Relaxed structures from a DFT study of N on As's site next to interstitial H in GaAs (F-43m)

They can include metastable forms and reference structures, such as a clean host or a free molecule. Learned potentials proposed many of the starting structures, and made any amorphous part.

A periodic cell (As127Ga128HN, charge +1), relaxed in HSE06:
257
Lattice="-11.367 11.367 11.367 11.367 -11.367 11.367 11.367 11.367 -11.367" pbc="T T T"
Ga 11.359 11.361 -11.331
Ga 11.422 8.578 -8.529
As 7.111 7.106 -7.103
As 12.794 7.111 -7.111
As 9.959 9.954 -7.113
As 7.103 12.789 -7.1
Ga 11.368 5.688 -5.686
Ga 8.535 8.527 -5.686
Ga 5.683 11.366 -5.68
As 7.101 4.255 -4.25
As 12.783 4.263 -4.263
As 9.946 7.103 -4.262
As 7.111 9.945 -4.265
As 4.264 12.791 -4.263
Ga 8.547 11.367 -2.861
Ga 11.363 2.839 -2.84
Ga 8.529 5.679 -2.837
Ga 14.204 5.687 -2.846
Ga 5.689 8.528 -2.835
Ga 11.368 8.527 -2.847
Ga 2.844 11.373 -2.841
Ga 5.687 14.208 -2.841
Ga 2.843 17.053 -2.84
As 4.285 4.317 -1.476
As 12.788 1.419 -1.422
As 9.945 4.258 -1.416
As 15.626 4.266 -1.424
As 7.101 7.092 -1.414
As 12.783 7.105 -1.422
As 9.947 9.941 -1.423
As 4.266 9.951 -1.422
As 7.117 12.784 -1.434
As 4.263 15.628 -1.422
As 1.424 18.471 -1.416
As 7.019 1.412 -1.317
Ga 2.46 3.222 -0.381
Ga 11.367 0.003 0.003
Ga 8.519 2.843 -0.001
Ga 14.207 2.844 -0.002
Ga 19.875 2.843 -0.002
Ga 5.688 5.69 0.036
Ga 11.363 5.682 0.003
Ga 17.043 5.682 0.003
Ga 2.839 8.542 -0.002
Ga 8.525 8.519 0.002
Ga 14.203 8.524 0.001
Ga 0 11.373 0.003
Ga 5.691 11.371 -0.003
Ga 11.366 11.362 0
Ga 2.838 14.209 -0.002
Ga 5.679 17.049 0.003
Ga 0.001 17.053 0.003
Ga 5.597 0.085 0.278
H 3.935 1.747 1.095
As 1.523 -1.337 1.43
As 9.941 1.418 1.423
As 15.63 1.424 1.418
As 21.296 1.421 1.42
As 7.019 4.159 1.43
As 1.365 4.317 1.444
As 12.788 4.263 1.422
As 18.465 4.263 1.426
As 4.261 7.12 1.42
As 9.912 7.068 1.426
As 15.625 7.104 1.423
As 7.108 9.946 1.419
As 12.774 9.932 1.424
As 1.419 9.951 1.426
As -1.422 12.791 1.423
As 4.259 12.786 1.418
As 9.945 12.785 1.418
As 1.419 15.628 1.422
As 7.102 15.626 1.417
As -1.386 18.504 1.426
As 7.11 -1.427 1.469
N 4.526 1.157 1.685
Ga 14.208 0.004 2.837
Ga 19.882 -0.006 2.847
Ga 3.119 0.085 2.756
Ga 5.597 2.564 2.757
Ga -0.008 2.805 2.847
Ga 11.367 2.838 2.838
Ga 8.471 5.627 2.838
Ga -2.845 5.677 2.848
Ga 2.877 5.69 2.847
Ga 14.208 5.683 2.846
Ga 0.005 8.528 2.848
Ga 5.688 8.535 2.847
Ga 11.347 8.502 2.842
Ga -2.839 11.366 2.842
Ga 8.528 11.366 2.842
Ga -0.001 14.208 2.846
Ga 5.678 14.208 2.837
Ga 2.844 17.049 2.838
Ga -2.82 17.069 2.842
Ga 8.56 -0.024 2.865
Ga 17.045 2.844 2.85
Ga 2.838 11.371 2.851
As 1.523 1.412 4.178
As 4.27 4.159 4.178
As 4.31 -1.427 4.269
As 9.97 -1.436 4.278
As 15.632 -1.414 4.256
As 7.109 1.372 4.269
As 12.79 1.425 4.261
As -1.409 4.255 4.26
As 9.938 4.255 4.256
As 15.632 4.275 4.276
As -4.263 7.106 4.27
As 1.427 7.092 4.261
As 7.095 7.09 4.254
As 12.785 7.102 4.267
As -1.424 9.945 4.27
As 4.26 9.946 4.267
As 9.943 9.938 4.264
As -4.26 12.789 4.262
As 1.407 12.784 4.276
As 7.096 12.784 4.256
As -1.42 15.631 4.267
As 4.258 15.626 4.261
Ga 0.055 0.003 5.63
Ga 5.679 5.627 5.63
Ga 2.838 -2.832 5.674
Ga 8.528 -2.846 5.687
Ga 14.203 -2.827 5.668
Ga 5.706 -0.024 5.719
Ga 11.374 0.007 5.687
Ga -2.837 2.839 5.684
Ga 2.839 2.843 5.678
Ga 8.515 2.844 5.674
Ga 14.209 2.846 5.685
Ga -5.685 5.702 5.706
Ga 0.004 5.679 5.688
Ga 11.361 5.681 5.681
Ga -2.845 8.527 5.694
Ga 2.843 8.519 5.685
Ga 8.522 8.514 5.681
Ga -0.02 11.367 5.706
Ga 5.683 11.366 5.687
Ga -2.842 14.206 5.689
Ga 2.836 14.207 5.685
Ga 8.509 14.213 5.668
Ga -5.678 17.044 5.681
Ga 5.675 17.042 5.687
As 4.26 -4.255 7.097
As 9.946 -4.264 7.106
As 15.64 -4.24 7.082
As 1.427 -1.415 7.097
As 7.119 -1.436 7.129
As 12.792 -1.414 7.104
As -1.386 1.416 7.071
As 4.264 1.418 7.1
As 9.938 1.422 7.097
As -4.259 4.264 7.106
As 1.424 4.258 7.104
As 7.097 4.255 7.097
As 12.786 4.266 7.104
As -7.101 7.137 7.14
As -1.421 7.103 7.105
As 4.266 7.068 7.071
As 9.946 7.103 7.105
As 1.418 9.941 7.106
As 7.104 9.938 7.102
As -4.272 9.954 7.119
As -1.455 12.783 7.14
As 4.258 12.785 7.105
As 9.923 12.776 7.082
As 7.096 15.624 7.104
Ga 8.506 -5.674 8.515
Ga 14.181 -5.628 8.47
Ga 5.675 -2.846 8.533
Ga 11.356 -2.824 8.515
Ga 2.844 0.003 8.526
Ga 8.528 0.007 8.533
Ga 0.001 2.839 8.522
Ga 5.679 2.838 8.526
Ga 11.362 2.845 8.521
Ga -2.845 5.688 8.527
Ga 2.843 5.681 8.522
Ga 8.522 5.681 8.52
Ga -0.006 8.527 8.527
Ga 5.682 8.502 8.507
Ga 11.371 8.52 8.53
Ga -8.49 11.361 8.519
Ga 2.841 11.362 8.526
Ga 8.522 11.36 8.532
Ga -5.679 14.172 8.519
Ga 5.676 14.205 8.526
Ga -5.688 8.578 8.581
Ga -2.896 11.37 8.581
As 9.924 -7.097 9.939
As 12.78 -4.242 9.939
As 4.258 -1.42 9.949
As 1.419 1.419 9.947
As 7.102 1.425 9.949
As 12.784 1.422 9.943
As -1.422 4.263 9.943
As 4.263 4.263 9.947
As 9.944 4.266 9.945
As 1.419 7.104 9.943
As 7.108 7.102 9.944
As 4.265 9.932 9.933
As 7.098 12.783 9.945
As 7.096 -4.263 9.951
As 9.945 -1.414 9.951
As -4.27 7.111 9.953
As 9.958 9.948 9.953
As -7.096 10.03 10.049
As -1.429 9.952 9.953
Ga 11.311 -5.628 11.34
Ga 8.509 -2.827 11.362
Ga 5.678 0.004 11.367
Ga -2.841 2.84 11.363
Ga 2.838 2.844 11.366
Ga 8.525 2.846 11.368
Ga -0.005 5.687 11.363
Ga 5.687 5.683 11.367
Ga -8.528 8.53 11.366
Ga -2.852 8.534 11.364
Ga 2.842 8.524 11.363
Ga 8.53 8.524 11.369
Ga 5.678 11.358 11.364
As 9.923 -4.24 12.8
As 7.096 -1.414 12.792
As 4.259 1.423 12.789
As 1.417 4.265 12.786
As 7.117 4.275 12.791
As -7.103 7.108 12.79
As -1.429 7.111 12.786
As 4.264 7.104 12.785
As 1.423 9.947 12.784
As 7.103 9.942 12.786
Ga 5.683 -2.846 14.209
Ga 2.838 -0.009 14.204
Ga 0 2.838 14.202
Ga 5.691 2.844 14.204
Ga -2.839 5.675 14.201
Ga 2.844 5.682 14.202
Ga -5.661 8.489 14.232
Ga 0.007 8.521 14.201
Ga 5.683 8.521 14.209
As 4.26 -1.425 15.629
As 1.419 1.416 15.624
As -1.422 4.257 15.622
As 4.266 4.263 15.624
As -4.248 7.079 15.645
As 1.425 7.104 15.623
Ga 0.006 -0.007 17.048
Ga 5.688 -0.006 17.041
Ga 2.839 2.843 17.034
Ga -0.011 5.693 17.033
Ga 2.843 -2.843 17.056
As 1.427 -1.419 18.484
As 4.261 1.421 18.455
As 1.413 4.27 18.45
Ga -0.056 2.869 19.837
As 1.365 1.397 21.258

A periodic cell (As127Ga128HN, net moment 1 μB), relaxed in HSE06:
257
Lattice="-11.367 11.367 11.367 11.367 -11.367 11.367 11.367 11.367 -11.367" pbc="T T T"
Ga 11.428 8.587 -8.536
Ga 8.529 11.372 -8.53
As 7.113 7.107 -7.104
As 12.793 7.113 -7.112
As 9.962 9.957 -7.116
As 7.108 12.79 -7.104
Ga 5.689 5.682 -5.681
Ga 11.368 5.69 -5.687
Ga 8.538 8.531 -5.689
Ga 5.687 11.368 -5.683
As 12.782 4.263 -4.262
As 9.946 7.104 -4.262
As 7.113 9.945 -4.266
As 4.265 12.789 -4.262
As 7.098 4.254 -4.248
Ga 8.549 11.368 -2.863
Ga 5.667 2.838 -2.819
Ga 11.359 2.84 -2.839
Ga 8.524 5.68 -2.839
Ga 14.205 5.684 -2.842
Ga 5.689 8.523 -2.841
Ga 11.368 8.529 -2.848
Ga 2.847 11.368 -2.839
Ga 5.687 14.209 -2.841
Ga 2.842 17.057 -2.839
As 4.239 4.314 -1.472
As 12.787 1.42 -1.421
As 9.939 4.257 -1.415
As 15.629 4.264 -1.422
As 7.098 7.089 -1.413
As 12.782 7.104 -1.421
As 4.266 9.945 -1.421
As 9.946 9.941 -1.423
As 7.117 12.783 -1.434
As 4.263 15.629 -1.421
As 1.425 18.477 -1.415
As 7.011 1.412 -1.314
Ga 2.716 2.967 -0.126
Ga 0.021 0.016 0.003
Ga 11.365 0.003 0.004
Ga 8.511 2.84 0.002
Ga 14.207 2.844 -0.002
Ga 5.667 5.661 0.003
Ga 11.359 5.68 0.002
Ga 17.048 5.681 0.006
Ga 2.84 8.526 -0.001
Ga 8.521 8.515 -0.002
Ga 14.203 8.523 0.003
Ga 0.001 11.368 0.006
Ga 5.69 11.366 -0.005
Ga 11.366 11.362 -0.001
Ga 2.839 14.209 -0.002
Ga 0.002 17.057 0.002
Ga 5.68 17.051 0.004
Ga 5.607 0.075 0.295
H 3.986 1.697 1.146
As 1.527 -1.329 1.429
As -1.417 1.424 1.418
As 9.94 1.417 1.425
As 15.633 1.426 1.416
As 7.011 4.156 1.429
As 1.369 4.313 1.398
As 12.787 4.263 1.422
As 4.258 7.099 1.418
As 9.909 7.067 1.425
As 15.627 7.104 1.425
As 1.42 9.945 1.426
As 7.104 9.941 1.419
As 12.774 9.932 1.425
As -1.422 12.789 1.425
As 4.257 12.783 1.416
As 9.945 12.784 1.419
As 1.419 15.629 1.422
As 7.102 15.625 1.417
As -1.385 18.507 1.425
As 7.124 -1.441 1.472
N 4.586 1.097 1.745
Ga 17.054 -2.842 2.84
Ga 14.21 0.007 2.834
Ga 3.136 0.074 2.767
Ga 5.608 2.546 2.767
Ga 0.021 2.838 2.826
Ga 11.365 2.838 2.839
Ga 17.05 2.846 2.849
Ga 8.462 5.621 2.83
Ga -2.84 5.682 2.848
Ga 2.844 5.661 2.826
Ga 14.207 5.683 2.847
Ga 0 8.522 2.848
Ga 5.678 8.52 2.837
Ga 11.344 8.501 2.841
Ga -2.843 11.368 2.847
Ga 2.836 11.366 2.849
Ga 8.524 11.362 2.84
Ga -0.001 14.209 2.847
Ga 5.675 14.206 2.834
Ga -2.818 17.072 2.841
Ga 2.844 17.051 2.839
Ga 8.563 -0.028 2.87
As 1.527 1.412 4.17
As 4.27 4.155 4.17
As 4.313 -1.442 4.283
As 9.974 -1.44 4.282
As 15.634 -1.409 4.251
As 7.124 1.369 4.283
As 12.791 1.425 4.262
As -1.407 4.254 4.257
As 9.936 4.256 4.255
As 15.633 4.275 4.276
As -4.263 7.107 4.272
As 1.428 7.089 4.257
As 7.092 7.087 4.252
As 12.785 7.103 4.267
As -1.425 9.945 4.272
As 4.26 9.941 4.263
As 9.942 9.936 4.263
As -4.263 12.789 4.267
As 1.407 12.783 4.276
As 7.091 12.782 4.251
As -1.421 15.631 4.267
As 4.257 15.625 4.262
Ga 0.061 0.011 5.621
Ga 5.671 5.621 5.621
Ga 8.533 -2.851 5.693
Ga 2.84 -2.84 5.681
Ga 14.21 -2.824 5.666
Ga 5.71 -0.028 5.722
Ga 11.378 0.005 5.691
Ga -2.833 2.844 5.68
Ga 2.843 2.84 5.67
Ga 8.522 2.842 5.681
Ga 14.21 2.846 5.686
Ga -5.686 5.705 5.708
Ga 0.002 5.68 5.683
Ga 11.359 5.681 5.68
Ga -2.849 8.531 5.698
Ga 2.838 8.515 5.68
Ga 8.518 8.511 5.678
Ga -5.689 11.372 5.688
Ga -0.023 11.368 5.708
Ga 5.681 11.362 5.684
Ga 11.367 11.36 5.686
Ga -2.846 14.211 5.693
Ga 2.836 14.206 5.686
Ga 8.506 14.206 5.666
Ga 5.677 17.038 5.691
As 4.261 -4.261 7.103
As 9.95 -4.268 7.109
As 15.634 -4.237 7.078
As 1.426 -1.414 7.095
As 7.122 -1.44 7.134
As 12.794 -1.416 7.105
As -1.385 1.416 7.068
As 4.266 1.417 7.1
As 9.943 1.421 7.103
As -4.259 4.264 7.105
As 1.425 4.257 7.099
As 7.096 4.256 7.095
As 12.786 4.267 7.105
As -7.101 7.14 7.142
As -1.422 7.104 7.106
As 4.266 7.067 7.069
As 9.945 7.103 7.105
As 1.418 9.941 7.106
As 7.104 9.936 7.101
As -4.275 9.957 7.122
As -7.109 12.791 7.11
As -1.458 12.783 7.142
As 4.26 12.784 7.105
As 9.919 12.782 7.079
As 7.098 15.622 7.105
Ga 8.512 -5.681 8.522
Ga 14.192 -5.642 8.483
Ga 5.677 -2.849 8.537
Ga 11.363 -2.83 8.522
Ga 2.844 0.003 8.524
Ga 8.531 0.005 8.537
Ga 0.002 2.84 8.519
Ga 5.68 2.838 8.524
Ga 11.365 2.844 8.525
Ga -2.847 5.69 8.528
Ga 2.842 5.68 8.519
Ga 8.52 5.681 8.519
Ga -0.008 8.529 8.528
Ga 5.681 8.501 8.504
Ga 11.369 8.526 8.528
Ga -8.523 11.383 8.547
Ga 2.84 11.362 8.526
Ga 8.527 11.36 8.526
Ga 5.681 14.202 8.528
Ga -5.696 8.587 8.588
Ga -2.905 11.378 8.588
As 9.931 -7.097 9.938
As 12.779 -4.248 9.938
As 1.419 1.42 9.946
As 12.786 1.42 9.945
As -1.422 4.263 9.942
As 4.263 4.263 9.946
As 9.945 4.267 9.946
As 1.419 7.104 9.942
As 7.108 7.103 9.944
As 4.266 9.932 9.933
As 7.104 12.783 9.946
As 7.098 -4.264 9.953
As 4.257 -1.42 9.95
As 9.946 -1.416 9.953
As 7.102 1.425 9.95
As -4.271 7.113 9.953
As -1.431 9.953 9.953
As 9.96 9.951 9.954
As -7.097 10.038 10.053
Ga 8.523 -8.525 11.366
Ga 11.324 -5.642 11.351
Ga 8.506 -2.824 11.37
Ga 5.675 0.007 11.369
Ga -2.84 2.839 11.363
Ga 2.839 2.844 11.367
Ga 8.526 2.846 11.37
Ga -0.002 5.684 11.364
Ga 5.687 5.683 11.366
Ga -8.524 8.539 11.369
Ga -2.845 8.528 11.367
Ga 2.843 8.523 11.363
Ga 8.534 8.528 11.365
Ga 5.683 11.359 11.362
As 7.104 -7.105 12.793
As 9.919 -4.237 12.794
As 7.091 -1.409 12.794
As 4.257 1.425 12.792
As 1.419 4.264 12.788
As 7.117 4.275 12.792
As -7.101 7.109 12.792
As -1.424 7.106 12.787
As 4.265 7.104 12.786
As 1.424 9.947 12.784
As 7.108 9.945 12.786
Ga 5.681 -2.842 14.214
Ga 2.836 -0.008 14.209
Ga 0.001 2.835 14.207
Ga 5.69 2.846 14.209
Ga -2.836 5.671 14.203
Ga 2.847 5.681 14.207
Ga -5.656 8.486 14.237
Ga 0.011 8.518 14.203
As 4.26 -1.422 15.634
As 1.42 1.416 15.631
As -1.421 4.255 15.625
As 4.266 4.262 15.631
As -4.245 7.074 15.649
As 1.427 7.103 15.625
Ga 2.84 2.842 17.05
Ga -0.004 5.686 17.039
Ga 2.838 -2.839 17.06
As 1.428 -1.416 18.486
As 1.412 4.27 18.457
Ga -0.043 2.858 19.85
As 1.368 1.443 21.262

A periodic cell (As127Ga128HN, charge +1), relaxed in DD-r2SCAN (8.6% exact exchange):
257
Lattice="-11.3152 11.3152 11.3152 11.3152 -11.3152 11.3152 11.3152 11.3152 -11.3152" pbc="T T T"
Ga 11.308 11.309 -11.279
Ga 11.37 8.538 -8.489
As 7.08 7.073 -7.07
As 12.737 7.078 -7.077
As 9.914 9.908 -7.079
As 7.071 12.73 -7.067
Ga 11.317 5.662 -5.659
Ga 8.497 8.488 -5.659
Ga 5.658 11.314 -5.653
As 7.07 4.236 -4.23
As 12.726 4.243 -4.243
As 9.902 7.071 -4.242
As 7.08 9.899 -4.244
As 4.245 12.732 -4.242
Ga 11.313 2.826 -2.826
Ga 16.967 2.825 -2.827
Ga 8.491 5.653 -2.823
Ga 14.14 5.661 -2.832
Ga 5.664 8.488 -2.821
Ga 11.317 8.488 -2.833
Ga 2.832 11.321 -2.827
Ga 8.509 11.315 -2.846
Ga 5.662 14.143 -2.828
Ga 2.831 16.975 -2.826
As 4.267 4.293 -1.464
As 12.731 1.413 -1.414
As 9.901 4.238 -1.409
As 15.556 4.246 -1.417
As 7.071 7.06 -1.407
As 12.726 7.072 -1.414
As 4.248 9.905 -1.414
As 9.902 9.896 -1.415
As 7.085 12.726 -1.426
As 4.244 15.557 -1.414
As 1.419 18.387 -1.409
As 6.99 1.406 -1.313
Ga 2.461 3.196 -0.367
Ga 11.316 0.003 0.004
Ga 8.482 2.83 0
Ga 14.143 2.83 -0.001
Ga 19.785 2.83 -0.001
Ga 5.663 5.664 0.036
Ga 11.313 5.655 0.004
Ga 16.967 5.656 0.004
Ga 2.827 8.502 -0.001
Ga 8.488 8.48 0.003
Ga 14.14 8.484 0.002
Ga 0.001 11.321 0.004
Ga 5.666 11.319 -0.002
Ga 11.316 11.31 0.001
Ga 2.827 14.144 -0.001
Ga 0.002 16.975 0.003
Ga 5.654 16.971 0.004
Ga 5.572 0.085 0.271
H 3.912 1.745 1.085
As 1.515 -1.333 1.423
As 9.897 1.411 1.418
As 15.56 1.416 1.413
As 21.2 1.414 1.415
As 6.99 4.142 1.423
As 12.731 4.243 1.416
As 18.382 4.243 1.42
As 1.364 4.293 1.439
As 9.868 7.036 1.42
As 4.243 7.087 1.415
As 15.555 7.071 1.417
As 1.414 9.905 1.42
As 7.076 9.901 1.414
As 12.717 9.887 1.418
As -1.414 12.732 1.417
As 4.241 12.728 1.413
As 1.414 15.557 1.416
As 7.071 15.555 1.411
As -1.379 18.419 1.42
As 7.076 -1.419 1.462
N 4.503 1.154 1.675
Ga 3.099 0.085 2.745
Ga 5.573 2.558 2.745
Ga 14.144 0.004 2.826
Ga 19.792 -0.006 2.835
Ga -0.007 2.793 2.835
Ga 11.316 2.825 2.826
Ga 16.968 2.831 2.838
Ga 8.434 5.602 2.826
Ga -2.831 5.651 2.836
Ga 2.864 5.664 2.835
Ga 14.144 5.657 2.834
Ga 0.007 8.488 2.836
Ga 5.663 8.495 2.835
Ga 11.297 8.464 2.83
Ga -2.825 11.314 2.83
Ga 2.826 11.319 2.838
Ga 8.49 11.315 2.83
Ga 0 14.143 2.834
Ga 5.653 14.143 2.825
Ga -2.807 16.99 2.83
Ga 2.832 16.971 2.826
Ga 8.521 -0.023 2.852
As 4.29 -1.419 4.248
As 15.562 -1.409 4.238
As 1.515 1.406 4.162
As 7.076 1.367 4.248
As 12.733 1.418 4.243
As 4.251 4.142 4.162
As -1.403 4.236 4.243
As 9.894 4.235 4.238
As 1.421 7.06 4.243
As 7.064 7.058 4.236
As 12.728 7.07 4.248
As 4.242 9.901 4.248
As 9.899 9.892 4.245
As -4.239 12.73 4.243
As 7.066 12.725 4.238
As -1.413 15.56 4.248
As 4.239 15.554 4.243
As 9.924 -1.43 4.259
As 15.561 4.255 4.257
As -4.242 7.073 4.252
As -1.416 9.899 4.252
As 1.402 12.726 4.257
Ga 2.826 -2.819 5.648
Ga 14.139 -2.815 5.644
Ga 0.055 0.003 5.606
Ga 8.476 2.831 5.648
Ga 5.654 5.602 5.606
Ga 8.472 14.148 5.644
Ga 8.49 -2.833 5.662
Ga 5.68 -0.023 5.693
Ga 11.323 0.007 5.662
Ga -2.823 2.826 5.66
Ga 2.827 2.83 5.654
Ga 14.145 2.832 5.66
Ga -5.657 5.675 5.681
Ga 0.004 5.653 5.663
Ga 11.311 5.655 5.656
Ga -2.831 8.488 5.669
Ga 2.831 8.48 5.66
Ga 8.484 8.475 5.656
Ga -0.018 11.314 5.681
Ga 5.658 11.315 5.662
Ga -2.828 14.141 5.664
Ga 2.825 14.142 5.66
Ga -5.651 16.966 5.656
Ga 5.65 16.965 5.662
As -1.379 1.409 7.04
As 4.248 7.036 7.04
As 4.241 -4.236 7.065
As 9.902 -4.245 7.074
As 15.57 -4.223 7.052
As 1.421 -1.409 7.066
As 7.087 -1.43 7.097
As 12.735 -1.408 7.073
As 4.246 1.411 7.069
As 9.893 1.416 7.065
As -4.239 4.244 7.074
As 1.419 4.238 7.073
As 7.066 4.236 7.066
As 12.729 4.246 7.072
As -7.067 7.104 7.108
As -1.414 7.071 7.074
As 9.902 7.071 7.074
As -4.251 9.908 7.086
As 1.413 9.896 7.074
As 7.073 9.892 7.071
As -1.447 12.724 7.108
As 4.24 12.727 7.073
As 9.88 12.717 7.052
As 7.065 15.553 7.073
Ga 14.117 -5.606 8.435
Ga 8.469 -5.649 8.478
Ga 5.65 -2.833 8.495
Ga 11.306 -2.812 8.478
Ga 2.832 0.003 8.488
Ga 8.49 0.007 8.495
Ga 0.002 2.826 8.485
Ga 5.654 2.825 8.488
Ga 11.311 2.832 8.483
Ga -2.831 5.662 8.489
Ga 2.831 5.655 8.485
Ga 8.484 5.655 8.483
Ga -5.661 8.538 8.542
Ga -0.005 8.488 8.489
Ga 5.658 8.464 8.469
Ga 11.32 8.481 8.492
Ga -8.451 11.309 8.48
Ga -2.881 11.318 8.542
Ga 2.829 11.31 8.488
Ga 8.484 11.308 8.494
Ga -5.652 14.108 8.48
As 9.88 -7.066 9.895
As 7.065 -4.244 9.907
As 12.723 -4.223 9.895
As 4.239 -1.414 9.905
As 9.901 -1.408 9.907
As 1.414 1.413 9.903
As 7.071 1.418 9.905
As 12.726 1.416 9.898
As -1.415 4.243 9.898
As 4.244 4.243 9.903
As 9.9 4.246 9.901
As -4.249 7.078 9.909
As 1.414 7.072 9.898
As 7.076 7.07 9.9
As -1.421 9.906 9.909
As 4.246 9.887 9.889
As 9.913 9.902 9.908
As 7.067 12.724 9.901
As -7.064 9.983 10.002
Ga 11.263 -5.606 11.289
Ga 8.472 -2.815 11.311
Ga 5.653 0.004 11.316
Ga -2.827 2.827 11.312
Ga 2.827 2.83 11.315
Ga 8.488 2.832 11.317
Ga -0.004 5.661 11.313
Ga 5.662 5.657 11.316
Ga -8.488 8.49 11.315
Ga -2.839 8.496 11.313
Ga 2.83 8.484 11.312
Ga 8.492 8.485 11.318
Ga 5.653 11.306 11.314
As 9.88 -4.223 12.742
As 7.066 -1.409 12.734
As -1.414 1.412 12.727
As 4.241 1.416 12.732
As 1.411 4.246 12.728
As 7.085 4.255 12.733
As -7.07 7.075 12.733
As -1.422 7.079 12.729
As 4.245 7.071 12.727
As 1.418 9.901 12.727
As 7.071 9.896 12.729
Ga 5.658 -2.833 14.145
Ga 2.826 -0.009 14.14
Ga 0.001 2.825 14.139
Ga 5.666 2.831 14.14
Ga -2.825 5.649 14.138
Ga 2.832 5.656 14.139
Ga 0.008 8.482 14.138
Ga 5.658 8.482 14.145
Ga -5.635 8.452 14.167
As 4.242 -1.419 15.558
As 1.414 1.409 15.554
As -1.414 4.238 15.552
As 4.248 4.243 15.554
As -4.229 7.048 15.574
As 1.419 7.071 15.552
Ga 2.831 -2.831 16.979
Ga 0.006 -0.007 16.971
Ga 5.663 -0.006 16.964
Ga 2.827 2.83 16.957
Ga -0.009 5.666 16.956
As 1.421 -1.413 18.4
As 4.243 1.414 18.372
As 1.408 4.249 18.367
Ga -0.052 2.855 19.75
As 1.364 1.39 21.167
